Relaxed point defects in MoIr (Pmma)

Each is one defect in a periodic cell, named by the atoms that it adds and removes. Nearby atoms may have rearranged, and its site needn't be the most stable one. Unless it was free, the lattice is the bulk crystal's, which may come from another functional.

Cu in place of one Mo atom (CuIr24Mo23), relaxed in r2SCAN:
48
Lattice="0 8.2791 -4.8191 0 8.2791 4.8191 8.8599 0 4.8191" pbc="T T T"
Cu 1.113 8.282 -3.961
Ir 1.113 4.138 -1.558
Ir 1.113 6.906 -1.558
Ir 1.113 9.658 -1.558
Ir 1.113 12.426 -1.558
Mo 3.32 5.519 -0.818
Mo 3.342 8.282 -0.818
Mo 3.32 11.045 -0.817
Mo 1.113 2.789 0.847
Mo 1.113 5.534 0.817
Mo 5.57 5.531 0.826
Mo 1.113 8.282 0.831
Mo 5.481 8.282 0.809
Mo 1.113 11.03 0.818
Mo 5.571 11.033 0.826
Mo 1.113 13.775 0.848
Ir 3.314 1.358 1.549
Ir 7.771 6.927 1.548
Ir 7.771 9.637 1.548
Ir 3.315 15.206 1.549
Ir 3.323 4.149 1.562
Ir 3.325 6.903 1.571
Ir 3.325 9.661 1.571
Ir 3.323 12.415 1.562
Ir 5.54 1.379 3.241
Ir 5.545 6.905 3.241
Ir 5.545 9.659 3.241
Ir 5.54 15.185 3.241
Ir 5.543 4.142 3.256
Ir 1.113 6.916 3.263
Ir 1.112 9.648 3.263
Ir 5.543 12.421 3.256
Mo 7.753 2.777 3.987
Mo 3.332 5.508 3.988
Mo 7.765 5.519 4.002
Mo 3.347 8.282 4.038
Mo 7.743 8.282 4.001
Mo 7.765 11.045 4.002
Mo 3.332 11.056 3.988
Mo 7.753 13.787 3.987
Mo 5.516 5.531 5.645
Mo 5.605 8.282 5.628
Mo 5.515 11.033 5.645
Ir 7.762 4.149 6.381
Ir 7.761 6.903 6.39
Ir 7.761 9.66 6.39
Ir 7.762 12.415 6.381
Mo 7.738 8.282 8.857

Cu in place of one Ir atom (CuIr23Mo24), relaxed in r2SCAN:
48
Lattice="0 8.2791 -4.8191 0 8.2791 4.8191 8.8599 0 4.8191" pbc="T T T"
Mo 1.107 8.276 -4.006
Ir 1.107 4.149 -1.572
Ir 1.107 6.929 -1.558
Cu 1.107 9.659 -1.608
Ir 1.107 12.389 -1.558
Mo 3.324 5.52 -0.819
Mo 3.344 8.263 -0.833
Mo 3.344 11.055 -0.833
Mo 1.107 2.763 0.813
Mo 1.107 5.517 0.823
Mo 5.537 5.519 0.826
Mo 1.107 8.266 0.819
Mo 5.537 8.284 0.825
Mo 5.537 11.034 0.825
Mo 1.107 11.051 0.819
Mo 1.107 13.801 0.823
Ir 3.298 1.38 1.597
Ir 3.318 4.137 1.568
Ir 3.325 6.9 1.566
Ir 7.757 6.901 1.568
Ir 3.321 9.659 1.556
Ir 7.777 9.659 1.597
Ir 3.325 12.417 1.566
Ir 3.318 15.181 1.568
Ir 1.107 6.889 3.248
Ir 1.107 9.659 3.248
Ir 5.556 1.38 3.253
Ir 5.536 4.137 3.26
Ir 5.538 6.902 3.26
Ir 5.519 9.659 3.253
Ir 5.538 12.416 3.26
Ir 5.536 15.181 3.26
Mo 7.758 2.763 3.998
Mo 3.324 5.519 4
Mo 7.751 5.52 4
Mo 3.317 8.275 3.998
Mo 7.731 8.263 3.987
Mo 3.317 11.042 3.998
Mo 7.731 11.055 3.987
Mo 7.751 13.798 4
Mo 5.537 5.519 5.645
Mo 5.537 8.284 5.644
Mo 5.537 11.034 5.644
Ir 7.757 4.137 6.387
Ir 7.749 6.9 6.385
Ir 7.754 9.659 6.375
Ir 7.749 12.417 6.385
Mo 7.758 8.275 8.817

Sc in place of one Mo atom (Ir24Mo23Sc), relaxed in r2SCAN:
48
Lattice="0 8.2791 -4.8191 0 8.2791 4.8191 8.8599 0 4.8191" pbc="T T T"
Sc 1.113 8.283 -3.883
Ir 1.113 4.144 -1.56
Ir 1.113 12.42 -1.56
Ir 1.113 6.88 -1.527
Ir 1.113 9.684 -1.526
Mo 3.324 5.512 -0.822
Mo 3.319 8.282 -0.841
Mo 3.324 11.052 -0.822
Mo 1.112 2.847 0.83
Mo 1.112 5.514 0.833
Mo 5.554 5.522 0.822
Mo 1.112 8.282 0.835
Mo 5.533 8.282 0.818
Mo 1.112 11.05 0.833
Mo 5.553 11.042 0.822
Mo 1.112 13.718 0.83
Ir 3.363 1.404 1.557
Ir 3.335 4.152 1.563
Ir 3.33 6.903 1.553
Ir 7.722 6.88 1.557
Ir 3.33 9.661 1.553
Ir 7.722 9.684 1.557
Ir 3.335 12.411 1.563
Ir 3.363 15.16 1.557
Ir 1.113 6.9 3.248
Ir 1.113 9.664 3.248
Ir 5.549 1.384 3.255
Ir 5.543 4.143 3.262
Ir 5.537 6.901 3.255
Ir 5.537 9.663 3.255
Ir 5.543 12.421 3.262
Ir 5.549 15.181 3.255
Mo 7.764 2.757 3.995
Mo 3.321 5.528 3.995
Mo 7.763 5.512 3.997
Mo 3.394 8.282 3.98
Mo 7.768 8.282 3.977
Mo 3.321 11.036 3.995
Mo 7.762 11.052 3.997
Mo 7.764 13.807 3.995
Mo 5.531 5.522 5.642
Mo 5.551 8.282 5.637
Mo 5.531 11.042 5.642
Ir 7.749 4.152 6.382
Ir 7.755 6.903 6.373
Ir 7.756 9.66 6.373
Ir 7.75 12.412 6.383
Mo 7.692 8.282 8.8

Sc in place of one Ir atom (Ir23Mo24Sc), relaxed in r2SCAN:
48
Lattice="0 8.2791 -4.8191 0 8.2791 4.8191 8.8599 0 4.8191" pbc="T T T"
Mo 1.107 8.201 -4.072
Sc 1.107 9.659 -1.683
Ir 1.107 4.128 -1.58
Ir 1.107 6.899 -1.55
Ir 1.107 12.419 -1.55
Mo 3.31 5.524 -0.813
Mo 3.431 8.238 -0.808
Mo 3.431 11.08 -0.808
Mo 1.107 2.838 0.747
Mo 1.107 5.519 0.83
Mo 5.537 5.519 0.822
Mo 5.535 8.274 0.832
Mo 5.535 11.044 0.832
Mo 1.107 13.798 0.83
Mo 1.107 8.231 0.871
Mo 1.107 11.087 0.871
Ir 3.315 9.659 1.546
Ir 3.33 1.38 1.585
Ir 3.31 4.128 1.572
Ir 3.332 6.898 1.573
Ir 7.765 6.911 1.572
Ir 7.745 9.659 1.585
Ir 3.332 12.42 1.573
Ir 3.31 15.19 1.572
Ir 5.556 1.38 3.243
Ir 1.107 6.91 3.239
Ir 1.107 9.659 3.239
Ir 5.519 9.659 3.243
Ir 5.547 4.145 3.255
Ir 5.527 6.894 3.255
Ir 5.527 12.424 3.255
Ir 5.547 15.173 3.255
Mo 7.747 2.754 3.996
Mo 3.31 5.515 4.006
Mo 7.765 5.524 4.006
Mo 7.644 8.238 4.011
Mo 3.328 8.284 3.996
Mo 3.328 11.034 3.996
Mo 7.644 11.08 4.011
Mo 7.765 13.794 4.006
Mo 5.537 5.519 5.641
Mo 5.54 8.274 5.651
Mo 5.54 11.044 5.651
Ir 7.765 4.128 6.391
Ir 7.743 6.898 6.392
Ir 7.76 9.659 6.365
Ir 7.743 12.42 6.392
Mo 7.747 8.284 8.815

Ga in place of one Mo atom (GaIr24Mo23), relaxed in r2SCAN:
48
Lattice="0 8.2791 -4.8191 0 8.2791 4.8191 8.8599 0 4.8191" pbc="T T T"
Ga 1.107 8.279 -3.909
Ir 1.107 4.139 -1.56
Ir 1.107 12.419 -1.56
Ir 1.107 6.895 -1.545
Ir 1.107 9.663 -1.545
Mo 3.314 5.517 -0.82
Mo 3.337 8.279 -0.827
Mo 3.314 11.041 -0.82
Mo 1.107 2.805 0.832
Mo 1.107 5.528 0.821
Mo 5.56 5.525 0.825
Mo 1.107 8.279 0.824
Mo 5.492 8.279 0.807
Mo 1.107 11.03 0.821
Mo 5.56 11.033 0.825
Mo 1.107 13.753 0.832
Ir 3.334 1.374 1.55
Ir 3.32 4.145 1.56
Ir 3.32 6.901 1.564
Ir 7.741 6.905 1.55
Ir 3.32 9.658 1.564
Ir 7.741 9.653 1.55
Ir 3.32 12.413 1.56
Ir 3.334 15.184 1.55
Ir 5.542 1.377 3.243
Ir 5.532 6.902 3.243
Ir 5.532 9.656 3.243
Ir 5.542 15.181 3.243
Ir 5.537 4.14 3.257
Ir 1.107 6.903 3.254
Ir 1.107 9.655 3.254
Ir 5.537 12.419 3.257
Mo 7.749 2.777 3.985
Mo 3.326 5.503 3.985
Mo 7.761 5.517 3.999
Mo 3.358 8.279 4.012
Mo 7.738 8.279 3.992
Mo 7.761 11.041 3.999
Mo 3.326 11.056 3.985
Mo 7.749 13.782 3.985
Mo 5.515 5.525 5.644
Mo 5.583 8.279 5.626
Mo 5.515 11.033 5.644
Ir 7.755 4.145 6.379
Ir 7.755 6.901 6.383
Ir 7.755 9.658 6.383
Ir 7.755 12.413 6.379
Mo 7.717 8.279 8.831

Ga in place of one Ir atom (GaIr23Mo24), relaxed in r2SCAN:
48
Lattice="0 8.2791 -4.8191 0 8.2791 4.8191 8.8599 0 4.8191" pbc="T T T"
Mo 1.112 8.253 -4.028
Ir 1.112 4.154 -1.58
Ir 1.113 6.915 -1.565
Ga 1.113 9.662 -1.612
Ir 1.113 12.409 -1.566
Mo 3.328 5.522 -0.815
Mo 3.386 8.252 -0.82
Mo 3.387 11.072 -0.819
Mo 1.112 2.792 0.789
Mo 1.113 5.513 0.825
Mo 5.541 5.523 0.825
Mo 1.112 8.267 0.827
Mo 5.542 8.285 0.83
Mo 5.541 11.039 0.83
Mo 1.112 11.056 0.828
Mo 1.113 13.81 0.823
Ir 3.31 1.383 1.607
Ir 3.32 4.138 1.571
Ir 3.331 6.903 1.572
Ir 7.764 6.906 1.57
Ir 3.33 9.662 1.563
Ir 7.778 9.662 1.608
Ir 3.331 12.421 1.572
Ir 3.32 15.185 1.571
Ir 1.112 6.891 3.239
Ir 1.113 9.661 3.24
Ir 5.563 1.383 3.252
Ir 5.549 4.141 3.26
Ir 5.537 6.903 3.258
Ir 5.522 9.662 3.252
Ir 5.537 12.421 3.258
Ir 5.549 15.182 3.26
Mo 7.766 2.77 3.999
Mo 3.327 5.523 4.003
Mo 7.757 5.521 4.004
Mo 3.32 8.275 4
Mo 7.701 8.252 3.999
Mo 3.32 11.049 3.999
Mo 7.701 11.072 4
Mo 7.758 13.803 4.003
Mo 5.542 5.522 5.644
Mo 5.543 8.286 5.649
Mo 5.543 11.038 5.649
Ir 7.764 4.138 6.389
Ir 7.753 6.903 6.391
Ir 7.757 9.662 6.382
Ir 7.753 12.421 6.391
Mo 7.767 8.274 8.82

Si in place of one Mo atom (Ir24Mo23Si), relaxed in r2SCAN:
48
Lattice="0 8.2791 -4.8191 0 8.2791 4.8191 8.8599 0 4.8191" pbc="T T T"
Si 1.107 8.279 -3.719
Ir 1.107 4.149 -1.566
Ir 1.107 6.897 -1.551
Ir 1.107 9.662 -1.551
Ir 1.107 12.409 -1.566
Mo 3.32 5.518 -0.821
Mo 3.344 8.279 -0.83
Mo 3.32 11.04 -0.821
Mo 1.107 2.79 0.806
Mo 1.107 5.519 0.828
Mo 5.555 5.526 0.824
Mo 1.107 8.279 0.811
Mo 5.498 8.279 0.81
Mo 1.107 11.039 0.828
Mo 5.555 11.032 0.824
Mo 1.107 13.768 0.806
Ir 3.308 1.371 1.542
Ir 7.766 6.908 1.542
Ir 7.766 9.65 1.542
Ir 3.308 15.187 1.542
Ir 3.32 4.139 1.555
Ir 3.32 6.901 1.561
Ir 3.32 9.657 1.561
Ir 3.32 12.42 1.555
Ir 5.547 1.374 3.241
Ir 1.107 6.906 3.248
Ir 5.528 6.905 3.241
Ir 1.107 9.653 3.248
Ir 5.528 9.653 3.241
Ir 5.547 15.184 3.241
Ir 5.537 4.14 3.255
Ir 5.537 12.419 3.255
Mo 7.748 2.778 3.98
Mo 3.327 5.502 3.98
Mo 7.755 5.518 3.998
Mo 3.325 8.279 4.016
Mo 7.731 8.279 3.99
Mo 7.755 11.04 3.998
Mo 3.327 11.057 3.98
Mo 7.748 13.781 3.98
Mo 5.52 5.526 5.643
Mo 5.576 8.279 5.63
Mo 5.52 11.032 5.643
Ir 7.754 4.139 6.374
Ir 7.755 6.901 6.38
Ir 7.755 9.657 6.38
Ir 7.754 12.42 6.374
Mo 7.75 8.279 8.835

Si in place of one Ir atom (Ir23Mo24Si), relaxed in r2SCAN:
48
Lattice="0 8.2791 -4.8191 0 8.2791 4.8191 8.8599 0 4.8191" pbc="T T T"
Mo 1.112 8.249 -4.03
Ir 1.113 4.153 -1.582
Ir 1.113 6.931 -1.578
Si 1.113 9.661 -1.627
Ir 1.113 12.392 -1.578
Mo 3.325 5.522 -0.818
Mo 3.38 8.259 -0.816
Mo 3.38 11.065 -0.816
Mo 1.112 2.796 0.79
Mo 1.112 5.52 0.82
Mo 5.542 5.522 0.826
Mo 1.112 8.286 0.816
Mo 5.545 8.285 0.833
Mo 1.112 11.038 0.816
Mo 5.545 11.039 0.833
Mo 1.112 13.803 0.82
Ir 3.287 1.383 1.629
Ir 3.32 4.137 1.569
Ir 3.331 6.904 1.571
Ir 7.765 6.907 1.568
Ir 3.332 9.662 1.568
Ir 7.798 9.662 1.629
Ir 3.331 12.419 1.571
Ir 3.32 15.186 1.569
Ir 1.113 6.891 3.237
Ir 1.113 9.662 3.239
Ir 5.557 1.383 3.253
Ir 5.548 4.141 3.26
Ir 5.537 6.904 3.26
Ir 5.528 9.662 3.253
Ir 5.537 12.42 3.26
Ir 5.548 15.183 3.26
Mo 7.764 2.768 4.001
Mo 3.325 5.523 4.001
Mo 7.761 5.522 4.001
Mo 3.322 8.276 4.001
Mo 7.706 8.259 4.003
Mo 3.322 11.047 4.001
Mo 7.706 11.064 4.003
Mo 7.761 13.802 4.001
Mo 5.542 5.522 5.645
Mo 5.54 8.285 5.652
Mo 5.54 11.039 5.652
Ir 7.765 4.137 6.387
Ir 7.754 6.904 6.391
Ir 7.753 9.662 6.387
Ir 7.754 12.419 6.39
Mo 7.764 8.276 8.82

Ca in place of one Mo atom (CaIr24Mo23), relaxed in r2SCAN:
48
Lattice="0 8.2791 -4.8191 0 8.2791 4.8191 8.8599 0 4.8191" pbc="T T T"
Ca 1.114 8.282 -3.92
Ir 1.113 4.143 -1.556
Ir 1.113 12.421 -1.556
Ir 1.113 6.87 -1.507
Ir 1.113 9.694 -1.506
Mo 3.32 8.282 -0.85
Mo 3.325 5.507 -0.822
Mo 3.326 11.057 -0.822
Mo 1.111 2.867 0.849
Mo 1.112 5.516 0.828
Mo 5.557 5.52 0.821
Mo 1.112 8.282 0.84
Mo 5.529 8.282 0.818
Mo 1.112 11.048 0.828
Mo 5.556 11.044 0.821
Mo 1.112 13.697 0.849
Ir 3.337 6.903 1.546
Ir 3.337 9.661 1.546
Ir 3.403 1.419 1.571
Ir 3.336 4.159 1.566
Ir 7.682 6.867 1.57
Ir 7.682 9.698 1.571
Ir 3.335 12.405 1.566
Ir 3.402 15.145 1.571
Ir 1.112 6.884 3.203
Ir 1.112 9.68 3.203
Ir 5.559 1.386 3.261
Ir 5.543 4.143 3.263
Ir 5.527 6.899 3.261
Ir 5.527 9.665 3.261
Ir 5.543 12.421 3.263
Ir 5.559 15.178 3.261
Mo 7.776 2.751 4
Mo 3.31 5.533 4
Mo 7.762 5.508 3.997
Mo 3.407 8.282 3.974
Mo 7.767 8.282 3.968
Mo 3.31 11.03 4.001
Mo 7.761 11.056 3.997
Mo 7.776 13.812 4
Mo 5.528 5.52 5.64
Mo 5.554 8.282 5.636
Mo 5.528 11.044 5.64
Ir 7.749 4.159 6.385
Ir 7.748 6.903 6.365
Ir 7.748 9.661 6.365
Ir 7.749 12.405 6.385
Mo 7.68 8.282 8.793

Ca in place of one Ir atom (CaIr23Mo24), relaxed in r2SCAN:
48
Lattice="0 8.2791 -4.8191 0 8.2791 4.8191 8.8599 0 4.8191" pbc="T T T"
Mo 1.112 8.217 -4.057
Ir 1.113 4.127 -1.577
Ca 1.114 9.662 -1.579
Ir 1.113 6.859 -1.534
Ir 1.113 12.465 -1.534
Mo 3.321 5.52 -0.804
Mo 3.466 8.211 -0.819
Mo 3.465 11.112 -0.819
Mo 1.112 2.828 0.762
Mo 1.112 5.497 0.837
Mo 5.542 5.522 0.817
Mo 5.538 8.277 0.825
Mo 5.537 11.047 0.825
Mo 1.112 13.826 0.837
Mo 1.111 8.159 0.918
Mo 1.111 11.164 0.919
Ir 3.28 9.662 1.502
Ir 3.368 1.383 1.568
Ir 3.317 4.13 1.577
Ir 3.342 6.895 1.576
Ir 7.768 6.915 1.578
Ir 7.717 9.662 1.568
Ir 3.342 12.429 1.576
Ir 3.317 15.194 1.577
Ir 5.586 1.383 3.227
Ir 5.554 4.149 3.25
Ir 1.113 6.917 3.242
Ir 1.113 9.662 3.246
Ir 5.5 9.662 3.226
Ir 5.532 6.896 3.25
Ir 5.532 12.428 3.25
Ir 5.554 15.175 3.25
Mo 7.758 2.761 3.993
Mo 3.321 5.524 4.014
Mo 7.765 5.521 4.014
Mo 7.621 8.211 4
Mo 3.329 8.283 3.993
Mo 3.329 11.041 3.993
Mo 7.622 11.113 4
Mo 7.765 13.803 4.014
Mo 5.542 5.523 5.636
Mo 5.546 8.276 5.644
Mo 5.546 11.047 5.644
Ir 7.804 9.662 6.322
Ir 7.768 4.13 6.397
Ir 7.743 6.895 6.395
Ir 7.743 12.429 6.395
Mo 7.758 8.283 8.813

V in place of one Mo atom (Ir24Mo23V, net moment 0.5 μB), relaxed in r2SCAN:
48
Lattice="0 8.2791 -4.8191 0 8.2791 4.8191 8.8599 0 4.8191" pbc="T T T"
V 1.107 8.279 -3.95
Ir 1.107 4.14 -1.561
Ir 1.107 6.902 -1.566
Ir 1.107 9.656 -1.566
Ir 1.107 12.418 -1.561
Mo 3.317 5.518 -0.825
Mo 3.322 8.279 -0.828
Mo 3.317 11.04 -0.825
Mo 1.107 2.763 0.821
Mo 1.107 5.518 0.826
Mo 5.543 5.522 0.826
Mo 1.107 8.279 0.824
Mo 5.534 8.279 0.822
Mo 1.107 11.041 0.826
Mo 5.543 11.036 0.826
Mo 1.107 13.795 0.821
Ir 3.306 1.373 1.549
Ir 7.769 6.906 1.549
Ir 7.769 9.652 1.549
Ir 3.306 15.185 1.549
Ir 3.325 4.14 1.559
Ir 3.319 6.9 1.56
Ir 3.319 9.658 1.56
Ir 3.325 12.418 1.559
Ir 5.538 1.378 3.253
Ir 5.537 4.14 3.26
Ir 1.107 6.909 3.281
Ir 5.537 6.901 3.253
Ir 1.107 9.649 3.281
Ir 5.537 9.657 3.253
Ir 5.537 12.419 3.26
Ir 5.538 15.18 3.253
Mo 7.751 2.76 3.993
Mo 3.324 5.519 3.993
Mo 7.757 5.518 3.994
Mo 3.333 8.279 4.003
Mo 7.753 8.279 3.991
Mo 3.324 11.039 3.993
Mo 7.757 11.04 3.994
Mo 7.751 13.798 3.993
Mo 5.531 5.522 5.645
Mo 5.541 8.279 5.641
Mo 5.531 11.036 5.645
Ir 7.75 4.14 6.378
Ir 7.756 6.9 6.379
Ir 7.756 9.658 6.379
Ir 7.75 12.418 6.378
Mo 7.741 8.279 8.822

V in place of one Ir atom (Ir23Mo24V, net moment 2 μB), relaxed in r2SCAN:
48
Lattice="0 8.2791 -4.8191 0 8.2791 4.8191 8.8599 0 4.8191" pbc="T T T"
Mo 1.107 8.258 -4.007
Ir 1.107 4.127 -1.568
Ir 1.107 6.904 -1.571
V 1.107 9.659 -1.571
Ir 1.107 12.414 -1.571
Mo 3.31 5.523 -0.824
Mo 3.36 8.277 -0.822
Mo 3.36 11.041 -0.822
Mo 1.107 2.781 0.812
Mo 1.107 5.524 0.823
Mo 5.537 5.519 0.822
Mo 1.107 8.292 0.83
Mo 5.535 8.279 0.827
Mo 1.107 11.026 0.83
Mo 5.535 11.039 0.827
Mo 1.107 13.794 0.823
Ir 3.312 1.38 1.584
Ir 3.318 4.134 1.561
Ir 3.327 6.9 1.563
Ir 7.757 6.905 1.561
Ir 3.326 9.659 1.559
Ir 7.763 9.659 1.584
Ir 3.327 12.418 1.563
Ir 3.318 15.184 1.561
Ir 5.539 1.38 3.251
Ir 5.545 4.141 3.257
Ir 1.107 6.912 3.251
Ir 5.53 6.898 3.257
Ir 1.107 9.659 3.257
Ir 5.535 9.659 3.251
Ir 5.53 12.42 3.257
Ir 5.545 15.177 3.257
Mo 7.749 2.756 3.998
Mo 3.31 5.516 3.995
Mo 7.765 5.523 3.995
Mo 3.326 8.282 3.998
Mo 7.715 8.277 3.997
Mo 3.326 11.035 3.998
Mo 7.715 11.041 3.997
Mo 7.765 13.795 3.995
Mo 5.537 5.519 5.641
Mo 5.54 8.279 5.646
Mo 5.54 11.039 5.646
Ir 7.757 4.134 6.38
Ir 7.748 6.9 6.382
Ir 7.749 9.659 6.378
Ir 7.748 12.418 6.382
Mo 7.749 8.282 8.817
